Relaxed crystal structures

Ti24SiC9PN6S (Cm), no spin, relaxed in r2SCAN:
{"group": "Cm", "cell": {"a": 10.529, "b": 6.249, "c": 16.425, "beta": 109.26}, "sites": [["Ti", "2a", 0.1207, 0, 0.2473], ["Ti", "2a", 0.1206, 0, 0.5795], ["Ti", "2a", 0.1215, 0, 0.913], ["Ti", "2a", 0.8788, 0, 0.0868], ["Ti", "2a", 0.8798, 0, 0.4216], ["Ti", "2a", 0.8803, 0, 0.7532], ["Ti", "2a", 0.3762, 0, 0.0983], ["Ti", "2a", 0.3775, 0, 0.4309], ["Ti", "2a", 0.3781, 0, 0.7617], ["Ti", "2a", 0.6225, 0, 0.2378], ["Ti", "2a", 0.6231, 0, 0.5713], ["Ti", "2a", 0.6243, 0, 0.9013], ["Ti", "4b", 0.1264, 0.2302, 0.0928], ["Ti", "4b", 0.1253, 0.2313, 0.4254], ["Ti", "4b", 0.1259, 0.2289, 0.7574], ["Ti", "4b", 0.8753, 0.2305, 0.243], ["Ti", "4b", 0.8746, 0.2294, 0.5755], ["Ti", "4b", 0.8744, 0.2303, 0.9072], ["C", "2a", 0.0003, 0, -0.0002], ["C", "2a", 0, 0, 0.3345], ["C", "2a", 0.0007, 0, 0.6664], ["C", "4b", 0, 0.2455, 0.1675], ["C", "4b", 0.0002, 0.2468, 0.5008], ["C", "4b", 0.0007, 0.2462, 0.8323], ["N", "2a", 0.2501, 0, 0.1713], ["N", "2a", 0.2516, 0, 0.5045], ["N", "2a", 0.2507, 0, 0.8336], ["N", "2a", 0.7504, 0, 0.1659], ["N", "2a", 0.7495, 0, 0.4985], ["N", "2a", 0.7495, 0, 0.8274], ["Si", "2a", 0.5005, 0, -0.0001], ["P", "2a", 0.4999, 0, 0.3343], ["S", "2a", 0.5005, 0, 0.6664]]}

Ti8C3N2 (C2/m), relaxed in PBEsol:
{"group": "C2/m", "cell": {"a": 10.409, "b": 6.015, "c": 5.202, "beta": 110.08}, "sites": [["Ti", "4i", 0.1208, 0, 0.7422], ["Ti", "4i", 0.3749, 0, 0.2705], ["Ti", "8j", 0.1254, 0.2413, 0.2654], ["C", "2a", 0, 0, 0], ["C", "4h", 0, 0.2521, 0.5], ["N", "4i", 0.2516, 0, 0.508]]}
